Relaxed surfaces of ZnNTi2 (R-3m)

Miller indices refer to the conventional cell with roughly a = 3.0 Å, c = 19.9 Å. A slab's termination, or an adsorbate's site, needn't be the most stable one. Unless it was free, the lattice is the bulk crystal's, which may come from another functional.

A (10-14) slab (7 N, 14 Ti and 7 Zn atoms), relaxed in r2SCAN:
28
Lattice="2.9955 0 0 0 7.4948 0 0 0 28.9919" pbc="T T F"
N 1.498 0.161 7.492
Ti 0 6.294 7.49
Zn 1.498 3.939 7.662
Ti 0 1.526 7.868
Ti 1.498 7.439 9.654
N 0 1.361 9.895
Zn 0 5.105 9.922
Ti 1.498 2.772 10.132
Ti 0 1.158 11.946
N 1.498 2.57 12.192
Zn 1.498 6.322 12.211
Ti 0 3.973 12.432
Ti 1.498 2.339 14.243
Zn 0 0 14.496
N 0 3.747 14.496
Ti 1.498 5.155 14.749
Ti 0 3.521 16.56
Zn 1.498 1.173 16.781
N 1.498 4.925 16.8
Ti 0 6.337 17.046
Ti 1.498 4.723 18.86
Zn 0 2.39 19.07
N 0 6.134 19.096
Ti 1.498 0.056 19.338
Ti 0 5.969 21.124
Zn 1.498 3.556 21.33
Ti 0 1.2 21.502
N 1.498 7.334 21.5

A (0001) slab (2 N, 4 Ti and 2 Zn atoms), relaxed in r2SCAN with the first 3 atoms held:
8
Lattice="2.9955 0 0 -1.4977 2.5942 0 0 0 25.8116" pbc="T T F"
Zn 0 0 11.813
Ti 0 1.729 13.999
N 1.498 0.865 15.137
Ti 0 0 7.348
N 0 1.729 8.476
Ti 1.498 0.865 9.612
Ti 0 0 16.288
Zn 0 1.729 18.4

A (1 0 -1 10) slab (7 N, 14 Ti and 7 Zn atoms), relaxed in r2SCAN:
28
Lattice="2.9955 0 0 0 10.9079 0 0 0 24.9381" pbc="T T F"
Ti 0 2.682 7.411
N 1.498 1.276 7.638
Zn 0 7.063 7.92
Ti 0 0.035 8.18
Ti 1.498 4.826 8.878
N 0 3.436 9.278
Zn 1.498 8.863 9.268
Ti 1.498 2.045 9.667
Ti 0 6.858 10.548
Zn 0 0.045 10.926
N 1.498 5.463 10.863
Ti 0 4.078 11.226
Ti 1.498 8.907 12.092
Zn 1.498 2.057 12.469
N 0 7.51 12.469
Ti 1.498 6.114 12.846
Ti 0 0.035 13.712
Zn 0 4.068 14.012
N 1.498 9.558 14.075
Ti 0 8.163 14.39
Ti 1.498 2.068 15.271
N 0 0.677 15.66
Zn 1.498 6.158 15.67
Ti 1.498 10.195 16.06
Ti 0 4.078 16.758
Zn 0 7.958 17.018
N 1.498 2.837 17.3
Ti 0 1.431 17.527

A (10-11) slab (12 N, 24 Ti and 12 Zn atoms), relaxed in r2SCAN:
48
Lattice="2.9955 0 0 0 13.4098 0 0 0 30.135" pbc="T T F"
Zn 0 0.292 7.66
Ti 1.498 2.457 8.048
Ti 0 8.827 8.201
N 0 3.712 8.545
N 1.498 10.099 8.535
Ti 0 11.325 9.266
Ti 1.498 4.844 9.369
Zn 1.498 0.306 9.927
Zn 0 7.033 10.099
Ti 0 2.653 10.455
Ti 1.498 9.307 10.546
N 1.498 3.887 11.203
N 0 10.579 11.201
Ti 1.498 11.809 11.904
Ti 0 5.097 11.953
Zn 0 0.68 12.449
Zn 1.498 7.385 12.544
Ti 1.498 2.949 13.051
Ti 0 9.671 13.077
N 0 4.186 13.789
N 1.498 10.914 13.779
Ti 1.498 5.425 14.504
Ti 0 12.143 14.493
Zn 1.498 1.009 15.069
Zn 0 7.703 15.066
Ti 0 3.288 15.631
Ti 1.498 9.979 15.642
N 1.498 4.526 16.346
N 0 11.208 16.356
Ti 0 5.763 17.084
Ti 1.498 12.451 17.058
Zn 0 1.328 17.591
Zn 1.498 8.032 17.685
Ti 1.498 3.615 18.182
Ti 0 10.313 18.231
N 0 4.826 18.932
N 1.498 11.543 18.934
Ti 0 12.815 19.589
Ti 1.498 6.059 19.68
Zn 1.498 1.679 20.036
Zn 0 8.406 20.208
Ti 0 3.868 20.766
Ti 1.498 10.797 20.869
N 1.498 5 21.59
N 0 12.023 21.6
Ti 1.498 13.296 21.934
Ti 0 6.255 22.087
Zn 1.498 8.42 22.475

A (1 0 -1 19) slab (11 N, 22 Ti and 11 Zn atoms), relaxed in r2SCAN with the first 18 atoms held:
44
Lattice="2.9955 0 0 -1.4977 17.7241 0 0 0 26.6221" pbc="T T F"
Ti 0 11.293 11.243
Zn 0 0 11.487
Ti 1.498 6.431 11.731
N 1.498 10.064 11.973
Ti 1.498 13.698 12.216
Zn 1.498 2.405 12.46
Ti 0 8.836 12.704
N 0 12.469 12.947
Ti 0 16.102 13.189
Zn 0 4.809 13.433
Ti 1.498 11.241 13.677
N 1.498 14.874 13.92
Ti 0 0.783 14.162
Zn 1.498 7.214 14.406
Ti 0 13.645 14.65
N 0 17.279 14.893
Ti 1.498 3.188 15.135
Zn 0 9.619 15.379
Ti 0 1.607 7.467
N 1.498 0.309 8.044
Ti 1.498 4.052 8.327
Ti 1.498 16.98 8.88
N 0 2.844 9.07
Ti 0 6.474 9.297
Zn 1.498 13.099 9.66
Ti 1.498 1.6 9.793
N 1.498 5.258 10.021
Ti 1.498 8.89 10.262
Zn 0 15.249 10.456
Ti 0 4.02 10.747
N 0 7.663 10.995
Ti 1.498 16.039 15.623
N 0 1.949 15.869
Ti 0 5.581 16.114
Zn 1.498 12.136 16.348
Ti 1.498 0.696 16.602
N 1.498 4.335 16.838
Ti 1.498 7.889 17.019
Zn 0 14.458 17.285
Ti 0 3.114 17.573
N 0 6.845 17.887
Zn 1.498 16.732 18.223
Ti 1.498 5.552 18.453
Zn 1.498 1.249 19.106

A (1 0 -1 16) slab (10 N, 20 Ti and 10 Zn atoms), relaxed in r2SCAN with the first 16 atoms held:
40
Lattice="2.9955 0 0 0 15.3502 0 0 0 26.5879" pbc="T T F"
Zn 0 0 11.372
N 0 7.675 11.372
Ti 0 11.286 11.845
Ti 1.498 6.403 12.024
Zn 1.498 2.338 12.496
N 1.498 10.013 12.496
Ti 1.498 13.624 12.968
Ti 0 8.741 13.147
Zn 0 4.676 13.62
N 0 12.351 13.62
Ti 0 0.612 14.092
Ti 1.498 11.079 14.271
Zn 1.498 7.015 14.743
N 1.498 14.69 14.743
Ti 1.498 2.95 15.216
Ti 0 13.417 15.395
Ti 0 1.868 7.461
N 1.498 0.536 7.954
Ti 1.498 4.261 8.472
Ti 0 14.783 8.721
N 0 3.005 9.137
Zn 0 10.863 9.243
Ti 0 6.618 9.588
Ti 1.498 1.713 9.784
N 1.498 5.354 10.239
Zn 1.498 12.957 10.192
Ti 1.498 8.969 10.697
Ti 0 4.07 10.886
N 0 1.676 15.875
Zn 0 9.664 16.098
Ti 0 5.295 16.325
Ti 1.498 0.377 16.519
N 1.498 4.015 16.981
Zn 1.498 11.839 17.046
Ti 1.498 7.6 17.327
Ti 0 2.755 17.642
N 0 6.511 18.137
Zn 0 13.965 18.056
Ti 1.498 5.185 18.636
Zn 1.498 0.782 19.048

A (10-17) slab (14 N, 28 Ti and 14 Zn atoms), relaxed in r2SCAN:
56
Lattice="2.9955 0 0 0 17.983 0 0 0 28.128" pbc="T T F"
Zn 0 0.208 7.595
N 1.498 5.308 8.191
Ti 0 6.728 8.246
N 0 14.438 8.199
Ti 1.498 15.839 8.216
Ti 0 3.991 8.486
Ti 1.498 13.102 8.564
Zn 0 10.809 9.222
Zn 1.498 1.763 9.254
Ti 1.498 8.557 10.059
N 0 7.114 10.218
N 1.498 16.153 10.248
Ti 0 17.576 10.173
Ti 1.498 5.674 10.339
Ti 0 14.727 10.35
Zn 0 3.459 11.156
Zn 1.498 12.557 11.244
Ti 1.498 1.302 12.041
Ti 0 10.321 11.991
N 1.498 8.886 12.1
Ti 0 7.456 12.226
N 0 17.862 12.187
Ti 1.498 16.432 12.291
Zn 1.498 5.279 13.102
Zn 0 14.249 13.143
Ti 0 3.052 13.911
Ti 1.498 12.028 13.964
N 1.498 1.617 14.064
N 0 10.608 14.064
Ti 0 0.181 14.217
Ti 1.498 9.188 14.164
Zn 0 6.967 14.985
Zn 1.498 15.937 15.026
Ti 1.498 4.785 15.837
N 0 3.354 15.941
Ti 0 13.76 15.902
N 1.498 12.33 16.028
Ti 1.498 1.931 16.087
Ti 0 10.895 16.137
Zn 1.498 8.66 16.884
Zn 0 17.757 16.972
Ti 0 6.489 17.778
Ti 1.498 15.542 17.789
N 1.498 5.064 17.88
N 0 14.102 17.91
Ti 0 3.64 17.955
Ti 1.498 12.659 18.069
Zn 1.498 1.47 18.874
Zn 0 10.407 18.906
Ti 1.498 8.114 19.564
Ti 0 17.225 19.642
Ti 1.498 5.377 19.912
N 0 6.778 19.929
Ti 0 14.488 19.882
N 1.498 15.908 19.937
Zn 0 3.025 20.533

A (1 0 -1 13) slab (8 N, 16 Ti and 8 Zn atoms), relaxed in r2SCAN with the first 12 atoms held:
32
Lattice="2.9955 0 0 -1.4977 13.0605 0 0 0 25.1444" pbc="T T F"
N 0 12.112 10.652
Ti 1.498 10.789 11.191
Zn 1.498 6.699 11.312
Ti 1.498 2.608 11.433
N 0 1.285 11.972
Ti 0 13.021 12.512
Zn 0 8.931 12.633
Ti 0 4.841 12.753
N 1.498 3.518 13.293
Ti 0 2.194 13.832
Zn 1.498 11.164 13.953
Ti 1.498 7.074 14.074
Zn 0 0.177 7.535
Ti 1.498 8.888 7.582
N 0 7.52 7.956
Zn 1.498 2.252 8.664
Ti 1.498 6.363 8.661
Ti 0 11.202 8.794
N 1.498 9.888 9.342
Zn 0 4.264 9.81
Ti 0 8.551 9.878
Ti 0 0.419 10.096
N 0 5.731 14.637
Ti 1.498 4.399 15.177
Zn 1.498 0.375 15.329
Ti 0 9.318 15.385
N 1.498 7.971 15.914
Zn 0 2.376 16.461
Ti 0 6.668 16.484
Ti 1.498 11.488 16.644
N 0 10.322 17.31
Ti 1.498 8.948 17.691

A (1 0 -1 13) slab (16 N, 32 Ti and 16 Zn atoms), relaxed in r2SCAN with the first 26 atoms held:
64
Lattice="2.9955 0 0 0 26.121 0 0 0 25.2652" pbc="T T F"
N 0 12.112 10.652
N 1.498 25.173 10.652
Ti 1.498 10.789 11.191
Ti 0 23.849 11.191
Zn 1.498 6.699 11.312
Zn 0 19.759 11.312
Ti 1.498 2.608 11.433
Ti 0 15.669 11.433
N 0 1.285 11.972
N 1.498 14.345 11.972
Ti 0 13.021 12.512
Ti 1.498 26.082 12.512
Zn 0 8.931 12.633
Zn 1.498 21.992 12.633
Ti 0 4.841 12.753
Ti 1.498 17.902 12.753
N 1.498 3.518 13.293
N 0 16.578 13.293
Ti 0 2.194 13.832
Ti 1.498 15.254 13.832
Zn 1.498 11.164 13.953
Zn 0 24.225 13.953
Ti 1.498 7.074 14.074
Ti 0 20.135 14.074
N 0 5.75 14.614
N 1.498 18.811 14.614
Zn 0 0.192 7.538
Ti 1.498 8.868 7.595
Ti 0 21.993 7.563
N 1.498 20.621 7.928
N 0 7.496 7.983
Ti 0 19.453 8.609
Zn 1.498 2.255 8.663
Ti 1.498 6.34 8.671
Ti 0 11.181 8.791
Zn 0 15.473 8.807
Ti 1.498 24.275 8.791
N 0 22.959 9.339
N 1.498 9.878 9.355
Zn 0 4.252 9.812
Ti 0 8.533 9.892
Zn 1.498 17.492 9.926
Ti 1.498 21.619 9.865
Ti 0 0.418 10.102
Ti 1.498 13.454 10.086
Ti 1.498 4.385 15.164
Ti 0 17.469 15.179
Zn 0 13.431 15.339
Ti 0 9.304 15.4
Ti 1.498 22.391 15.373
Zn 1.498 0.55 15.453
N 1.498 7.964 15.926
N 0 21.045 15.911
Ti 0 6.648 16.474
Zn 1.498 15.45 16.458
Ti 1.498 19.742 16.474
Zn 0 2.547 16.603
Ti 0 24.583 16.594
Ti 1.498 11.47 16.656
N 0 10.303 17.337
N 1.498 23.427 17.282
Zn 1.498 4.61 17.727
Ti 1.498 8.93 17.702
Ti 0 22.056 17.671

A (1 0 -1 19) slab (11 N, 22 Ti and 11 Zn atoms), relaxed in r2SCAN with the first 20 atoms held:
44
Lattice="2.9955 0 0 -1.4977 17.7241 0 0 0 27.5952" pbc="T T F"
Zn 0 0 11.487
Ti 1.498 6.431 11.731
N 1.498 10.064 11.973
Ti 1.498 13.698 12.216
Zn 1.498 2.405 12.46
Ti 0 8.836 12.704
N 0 12.469 12.947
Ti 0 16.102 13.189
Zn 0 4.809 13.433
Ti 1.498 11.241 13.677
N 1.498 14.874 13.92
Ti 0 0.783 14.162
Zn 1.498 7.214 14.406
Ti 0 13.645 14.65
N 0 17.279 14.893
Ti 1.498 3.188 15.135
Zn 0 9.619 15.379
Ti 1.498 16.05 15.624
N 0 1.959 15.866
Ti 0 5.592 16.108
Ti 0 1.639 7.458
N 1.498 0.356 8.029
Ti 1.498 4.071 8.327
Ti 1.498 17.036 8.9
N 0 2.864 9.067
Ti 0 6.48 9.301
Ti 1.498 1.618 9.794
N 1.498 5.264 10.024
Ti 1.498 8.889 10.276
Zn 0 15.265 10.465
Ti 0 4.027 10.748
N 0 7.663 10.998
Ti 0 11.3 11.241
Zn 1.498 12.123 16.351
Ti 1.498 0.72 16.593
N 1.498 4.348 16.833
Ti 1.498 7.875 17.027
Zn 0 14.453 17.269
Ti 0 3.094 17.573
N 0 6.83 17.901
Zn 1.498 16.87 18.245
Ti 1.498 5.553 18.493
Zn 1.498 1.456 19.195
Zn 0 3.739 20.062

A (1 0 -1 16) slab (10 N, 20 Ti and 10 Zn atoms), relaxed in r2SCAN with the first 19 atoms held:
40
Lattice="2.9955 0 0 0 15.3502 0 0 0 27.7116" pbc="T T F"
Zn 0 0 11.372
N 0 7.675 11.372
Ti 0 11.286 11.845
Ti 1.498 6.403 12.024
Zn 1.498 2.338 12.496
N 1.498 10.013 12.496
Ti 1.498 13.624 12.968
Ti 0 8.741 13.147
Zn 0 4.676 13.62
N 0 12.351 13.62
Ti 0 0.612 14.092
Ti 1.498 11.079 14.271
Zn 1.498 7.015 14.743
N 1.498 14.69 14.743
Ti 1.498 2.95 15.216
Ti 0 13.417 15.395
N 0 1.678 15.867
Zn 0 9.353 15.867
Ti 0 5.288 16.339
Ti 0 1.893 7.455
N 1.498 0.576 7.943
Ti 1.498 4.264 8.475
Ti 0 14.83 8.748
N 0 3.012 9.139
Ti 0 6.612 9.599
Ti 1.498 1.723 9.787
N 1.498 5.35 10.243
Zn 1.498 12.965 10.199
Ti 1.498 8.954 10.723
Ti 0 4.07 10.889
Ti 1.498 0.395 16.513
N 1.498 4 16.985
Zn 1.498 11.799 16.99
Ti 1.498 7.507 17.4
Ti 0 2.701 17.643
Zn 0 14.073 18.073
N 0 6.408 18.207
Ti 1.498 5.097 18.718
Zn 1.498 0.955 19.156
Zn 0 3.186 20.168

A (10-17) slab (7 N, 14 Ti and 7 Zn atoms), relaxed in r2SCAN with the first 12 atoms held:
28
Lattice="2.9955 0 0 -1.4977 8.9915 0 0 0 27.2957" pbc="T T F"
Ti 0 6.793 11.187
N 1.498 5.369 11.313
Ti 0 3.945 11.44
Zn 1.498 1.746 12.273
Ti 1.498 8.539 13.105
N 0 7.115 13.232
Ti 1.498 5.691 13.359
Zn 0 3.493 14.191
Ti 1.498 1.294 15.023
N 1.498 8.862 15.15
Ti 0 7.438 15.277
Zn 1.498 5.239 16.109
N 1.498 1.834 7.4
Ti 0 3.24 7.447
Ti 0 0.512 7.751
Zn 0 7.23 8.38
Ti 1.498 5.047 9.269
N 0 3.62 9.427
Ti 1.498 2.188 9.54
Zn 0 0.013 10.405
Ti 0 3.034 16.97
N 1.498 1.603 17.068
Ti 0 0.168 17.156
Zn 0 6.95 18.061
Ti 1.498 4.666 18.805
Ti 1.498 1.92 19.101
N 0 3.336 19.125
Zn 1.498 8.574 19.73

A (0 1 -1 20) slab (11 N, 22 Ti and 11 Zn atoms), relaxed in r2SCAN:
44
Lattice="2.9955 0 0 0 18.5285 0 0 0 24.8928" pbc="T T F"
Ti 0 5.699 7.496
N 0 7.59 8.036
Zn 0 16.242 7.991
Ti 1.498 3.178 8.199
Ti 0 9.429 8.458
N 1.498 5.163 8.756
Zn 1.498 14.188 8.788
Ti 0 0.64 9.071
Ti 1.498 7.162 9.336
N 0 2.688 9.529
Zn 0 12.053 9.609
Ti 0 4.696 10.091
Ti 1.498 16.761 10.085
N 1.498 0.269 10.45
Zn 1.498 9.572 10.728
Ti 1.498 2.269 10.888
Ti 0 14.39 11.076
N 0 16.41 11.494
Zn 0 7.074 11.682
Ti 0 18.435 11.853
Ti 1.498 11.955 12.014
Zn 1.498 4.736 12.446
N 1.498 14.001 12.446
Ti 1.498 16.046 12.879
Ti 0 9.566 13.04
Zn 0 2.399 13.211
N 0 11.592 13.398
Ti 0 13.612 13.816
Ti 1.498 7.204 14.005
Zn 1.498 18.43 14.165
N 1.498 9.204 14.443
Ti 0 4.777 14.802
Ti 1.498 11.24 14.808
Zn 0 15.948 15.283
N 0 6.785 15.364
Ti 1.498 2.311 15.557
Ti 0 8.833 15.821
N 1.498 4.31 16.137
Zn 1.498 13.813 16.104
Ti 0 0.044 16.434
Ti 1.498 6.295 16.694
N 0 1.883 16.857
Zn 0 11.759 16.902
Ti 0 3.774 17.397

A (1 1 -2 12) slab (10 N, 20 Ti and 10 Zn atoms), relaxed in r2SCAN:
40
Lattice="5.1883 0 0 1.7294 8.9498 0 0 0 25.4156" pbc="T T F"
Ti 5.375 3.159 7.508
N 1.104 1.519 7.729
Zn 4.512 5.769 8
Ti 3.556 8.636 8.151
Ti 2.717 2.303 8.613
Zn 1.838 5.021 8.634
N 3.481 0.444 8.826
Ti 6.027 7.577 9.234
Ti 5.204 1.263 9.492
Zn 4.405 3.95 9.939
N 2.602 8.404 9.926
Ti 3.443 6.569 10.301
Ti 2.574 0.326 10.778
Zn 1.671 2.961 11.023
N 5.187 7.428 11.072
Ti 6.049 5.565 11.382
Ti 1.747 8.273 11.803
Zn 4.363 1.986 12.042
N 2.586 6.41 12.164
Ti 3.45 4.558 12.48
Ti 4.332 7.253 12.936
N 5.196 5.401 13.252
Zn 1.69 0.875 13.373
Ti 0.847 3.538 13.613
Ti 1.733 6.245 14.034
N 2.596 4.383 14.343
Zn 6.111 8.85 14.393
Ti 3.479 2.535 14.638
Ti 4.339 5.242 15.115
N 5.18 3.407 15.489
Zn 3.378 7.86 15.477
Ti 0.849 1.598 15.924
Ti 1.755 4.234 16.182
N 2.572 2.417 16.589
Ti 3.336 0.558 16.802
Zn 5.945 6.79 16.782
Ti 4.226 3.175 17.265
Zn 3.271 6.041 17.416
N 4.949 1.342 17.687
Ti 2.408 8.652 17.908

A (1 1 -2 21) slab (26 N, 52 Ti and 26 Zn atoms), relaxed in r2SCAN:
104
Lattice="10.3766 0 0 -0.8647 12.4147 0 0 0 25.1278" pbc="T T F"
Zn 9.483 12.151 7.602
Ti 1.773 3.783 7.716
Ti 6.977 3.759 7.703
N 6.281 5.626 7.809
N 1.098 5.655 7.839
Ti 0.211 7.315 8.047
Ti 5.348 7.258 8.035
Zn 1.413 11.016 8.229
Ti 4.282 2.415 8.44
Zn 7.112 10.804 8.391
Ti 9.467 2.402 8.45
N 8.666 4.276 8.539
N 3.472 4.272 8.561
Ti 7.913 6.123 8.83
Ti 2.725 6.135 8.889
Zn 9.506 9.773 8.962
Zn 4.51 9.703 9.114
Ti 6.916 1.138 9.166
Ti 1.72 1.158 9.165
N 0.848 3.022 9.334
N 6.038 3.007 9.325
Ti -0.006 4.9 9.437
Ti 5.192 4.885 9.429
Zn 1.926 8.728 9.588
Zn 6.989 8.564 9.743
Ti 3.449 12.261 9.966
Ti 8.62 12.282 10.014
N 3.455 1.743 10.148
N 8.621 1.756 10.17
Ti 2.566 3.608 10.393
Ti 7.748 3.618 10.373
Zn 4.418 7.365 10.599
Zn 9.583 7.407 10.555
Ti 0.849 11.018 10.798
Ti 6.028 11.035 10.813
N 0.858 0.493 10.946
N 6.036 0.489 10.942
Ti 0.001 2.379 11.106
Ti 5.193 2.366 11.088
Zn 1.681 6.059 11.407
Zn 6.882 6.099 11.367
Ti 3.458 9.775 11.619
Ti 8.644 9.78 11.598
N 2.592 11.656 11.74
N 7.768 11.66 11.778
Ti 2.587 1.105 11.909
Ti 7.76 1.107 11.929
Zn 4.363 4.895 12.082
Zn 9.533 4.876 12.103
Ti 0.885 8.519 12.392
Ti 6.053 8.538 12.412
N 0.003 10.386 12.549
N 5.185 10.416 12.579
Ti 4.304 12.282 12.736
Ti 9.512 12.263 12.716
Zn 1.69 3.492 13.046
Zn 6.897 3.511 13.025
Ti 3.466 7.282 13.218
Ti 8.67 7.279 13.198
N 7.797 9.142 13.35
N 2.596 9.146 13.388
Ti 1.731 11.027 13.509
Ti 6.921 11.021 13.53
Zn 4.372 2.328 13.721
Zn 9.548 2.287 13.761
Ti 0.86 6.02 14.04
Ti 6.052 6.008 14.022
N 0.017 7.897 14.185
N 5.195 7.893 14.182
Ti 4.34 9.783 14.33
Ti 9.537 9.767 14.315
Zn 1.635 1.021 14.529
Zn 6.847 0.98 14.573
Ti 3.487 4.779 14.735
Ti 8.681 4.769 14.755
N 2.598 6.643 14.98
N 7.809 6.63 14.957
Ti 6.945 8.519 15.114
Ti 1.739 8.541 15.162
Zn 8.576 12.238 15.385
Zn 3.263 12.073 15.54
Ti 0.861 3.502 15.699
Ti 6.059 3.487 15.691
N 0.015 5.38 15.803
N 5.205 5.365 15.794
Ti 4.333 7.229 15.963
Ti 9.514 7.248 15.961
Zn 0.679 11.098 16.013
Ti 3.328 2.252 16.239
Zn 6.059 11.028 16.166
Ti 8.516 2.264 16.298
N 2.581 4.115 16.567
N 7.764 4.111 16.589
Ti 1.771 5.972 16.688
Ti 6.963 5.985 16.677
Zn 8.453 9.998 16.737
Zn 3.775 9.786 16.899
Ti 0.705 1.129 17.093
Ti 5.842 1.072 17.081
N 4.955 2.732 17.289
N 10.149 2.76 17.319
Ti 4.28 4.604 17.412
Ti 9.453 4.627 17.425
Zn 6.082 8.651 17.526

A (1 1 -2 15) slab (22 N, 44 Ti and 22 Zn atoms), relaxed in r2SCAN:
88
Lattice="5.1883 0 0 -1.7294 20.0288 0 0 0 25.6384" pbc="T T F"
Zn -1.578 19.747 7.642
Ti 2.788 6.115 7.83
N 3.691 4.456 7.871
N 2.828 14.539 7.89
Ti 1.919 16.207 7.855
Ti 4.422 2.601 8.072
Ti 3.512 12.676 8.097
Zn 0.907 18.848 8.416
Zn 1.913 8.662 8.622
N 0.887 3.266 8.823
Ti 0.126 5.143 8.83
N 0.021 13.303 8.826
Ti -0.728 15.186 8.831
Ti 1.699 1.407 9.045
Ti 0.832 11.439 9.062
Zn 4.443 7.832 9.187
Zn 3.558 17.76 9.307
Ti 2.598 4.012 9.591
Ti 1.726 14.065 9.6
N 3.461 2.162 9.809
N 2.576 12.207 9.824
Ti 4.291 0.289 9.991
Ti 3.458 10.345 9.972
Zn 0.933 16.727 10.32
Zn 1.803 6.63 10.354
Ti -0.029 2.944 10.755
Ti -0.892 12.973 10.757
N 0.852 1.072 10.854
N -0.001 11.109 10.864
Ti 0.851 9.221 11.002
Ti -0.012 19.224 11
Zn 4.262 5.547 11.302
Zn 3.409 15.561 11.325
Ti 2.608 1.85 11.671
Ti 1.749 11.874 11.683
N 2.596 9.987 11.83
N 1.722 19.993 11.84
Ti 3.451 8.106 11.951
Ti 2.591 18.112 11.959
Zn 1.758 4.463 12.221
Zn 0.892 14.486 12.232
Ti 0 0.722 12.694
Ti -0.86 10.738 12.702
N 0 8.862 12.819
N -0.865 18.876 12.819
Ti 0.86 6.985 12.936
Ti 0 17.002 12.945
Zn 4.297 3.237 13.407
Zn 3.43 13.261 13.417
Ti 1.737 9.617 13.687
Ti 0.868 19.64 13.679
N 2.592 7.736 13.808
N 1.737 17.759 13.798
Ti 3.439 5.849 13.955
Ti 2.581 15.873 13.967
Zn 1.779 2.163 14.314
Zn 0.927 12.176 14.337
Ti 4.338 8.502 14.636
Ti 3.471 18.528 14.639
N 0.001 6.615 14.774
N -0.852 16.652 14.784
Ti 0.892 4.751 14.881
Ti 0.029 14.78 14.883
Zn 4.255 0.996 15.318
Zn 3.386 11.093 15.284
Ti 0.897 17.435 15.647
Ti 1.73 7.378 15.667
N 2.612 5.517 15.814
N 1.727 15.561 15.829
Ti 3.463 3.658 16.039
Ti 2.59 13.711 16.048
Zn -0.099 19.992 16.332
Zn 0.745 9.891 16.451
Ti 4.356 6.284 16.576
Ti 3.489 16.316 16.593
Ti 0.728 2.537 16.807
N -0.021 4.42 16.813
Ti -0.126 12.58 16.809
N -0.887 14.458 16.815
Zn 3.275 9.062 17.016
Zn 2.551 18.904 17.222
Ti 1.676 5.047 17.542
Ti 0.766 15.123 17.566
N 2.361 3.184 17.748
Ti 3.269 1.517 17.784
Ti 2.4 11.608 17.809
N 1.497 13.267 17.767
Zn -0.151 18.005 17.996

A (0 1 -1 17) slab (20 N, 40 Ti and 20 Zn atoms), relaxed in r2SCAN:
80
Lattice="2.9955 0 0 0 32.2679 0 0 0 25.3907" pbc="T T F"
Zn 0 31.708 7.594
Ti 1.498 4.902 7.686
Ti 0 21.109 7.672
N 1.498 6.827 8.081
N 0 23.031 8.07
Ti 1.498 8.693 8.348
Ti 0 24.899 8.315
Ti 1.498 18.645 8.547
Zn 1.498 29.684 8.498
Ti 0 2.436 8.573
Zn 0 13.228 8.642
N 0 4.483 8.983
N 1.498 20.671 8.969
Ti 0 6.517 9.41
Ti 1.498 22.713 9.403
Zn 0 27.578 9.425
Zn 1.498 11.25 9.518
Ti 0 16.193 9.572
Ti 1.498 0.055 9.656
N 0 18.25 9.913
N 1.498 2.105 9.959
Ti 0 20.289 10.329
Ti 1.498 4.13 10.352
Zn 0 9.04 10.648
Zn 1.498 25.258 10.573
Ti 1.498 13.83 10.728
Ti 0 30 10.767
N 1.498 15.888 10.97
N 0 32.034 11.079
Ti 1.498 17.912 11.297
Ti 0 1.787 11.361
Zn 0 22.729 11.737
Zn 1.498 6.626 11.76
Ti 1.498 27.646 11.827
Ti 0 11.494 11.858
N 0 13.551 12.136
N 1.498 29.696 12.164
Ti 0 15.597 12.396
Ti 1.498 31.74 12.482
Zn 0 4.335 12.704
Zn 1.498 20.431 12.687
Ti 0 25.293 12.909
Ti 1.498 9.168 12.994
N 0 27.338 13.227
N 1.498 11.214 13.254
Ti 1.498 13.272 13.533
Zn 0 18.14 13.631
Ti 0 29.388 13.564
Zn 1.498 2.037 13.653
Ti 1.498 22.979 14.029
Ti 0 6.854 14.094
N 1.498 24.999 14.311
N 0 8.877 14.421
Ti 1.498 27.033 14.623
Ti 0 10.935 14.662
Zn 1.498 15.726 14.742
Zn 0 31.775 14.818
Ti 0 20.636 15.038
Ti 1.498 4.476 15.062
N 0 22.661 15.431
N 1.498 6.516 15.478
Ti 0 24.711 15.735
Ti 1.498 8.572 15.819
Zn 0 13.516 15.873
Ti 0 2.053 15.988
Ti 1.498 18.248 15.981
Zn 1.498 29.456 15.965
N 0 4.094 16.422
N 1.498 20.283 16.407
Zn 1.498 11.538 16.749
Ti 0 6.121 16.843
Ti 1.498 22.329 16.818
Zn 0 27.349 16.893
Ti 0 16.073 17.043
Ti 1.498 32.135 17.076
N 1.498 1.734 17.32
N 0 17.939 17.31
Ti 1.498 3.657 17.718
Ti 0 19.864 17.705
Zn 1.498 25.325 17.796

A (1 1 -2 21) slab (13 N, 26 Ti and 13 Zn atoms), relaxed in r2SCAN with the first 20 atoms held:
52
Lattice="5.1883 0 0 -0.8647 12.4147 0 0 0 24.8858" pbc="T T F"
Ti 0 3.233 10.559
N 4.324 5.108 10.718
Ti 3.459 6.982 10.877
Zn 0 10.683 11.119
Ti 2.594 1.969 11.361
N 1.729 3.843 11.52
Ti 0.865 5.717 11.679
Zn 2.594 9.418 11.921
Ti 0 0.704 12.163
N 4.324 2.578 12.322
Ti 3.459 4.453 12.481
Zn 0 8.153 12.723
Ti 1.729 11.854 12.965
N 1.729 1.313 13.124
Ti 0.865 3.188 13.283
Zn 2.594 6.888 13.525
Ti 4.324 10.589 13.767
N 4.324 0.048 13.926
Ti 3.459 1.923 14.085
Zn 0 5.623 14.327
Ti 0.037 8.376 7.47
N -0.649 10.246 7.583
Ti 3.625 11.894 7.805
Zn 0.998 2.978 8.154
Ti 2.557 7.029 8.203
N 1.743 8.878 8.312
Ti 0.996 10.732 8.59
Zn 3.542 1.989 8.785
Ti -0.013 5.749 8.929
N 4.306 7.624 9.106
Ti 3.454 9.506 9.21
Zn 0.957 0.763 9.498
Ti 2.612 4.476 9.75
N 1.713 6.352 9.91
Ti 0.837 8.211 10.12
Zn 2.653 11.987 10.339
Ti 1.756 9.356 14.53
N 0.865 11.211 14.722
Ti 0.881 0.688 14.883
Zn 2.512 4.333 15.208
Ti 4.339 8.087 15.451
N 3.48 9.961 15.551
Ti 2.585 11.815 15.704
Zn -0.051 3.182 15.908
Ti 1.614 6.858 16.071
N 0.849 8.71 16.371
Ti 0.028 10.588 16.452
Zn 2.466 2.015 16.603
Ti 4.165 5.695 16.853
N 3.257 7.349 17.077
Zn 5.079 0.916 17.237
Ti 2.555 9.217 17.187
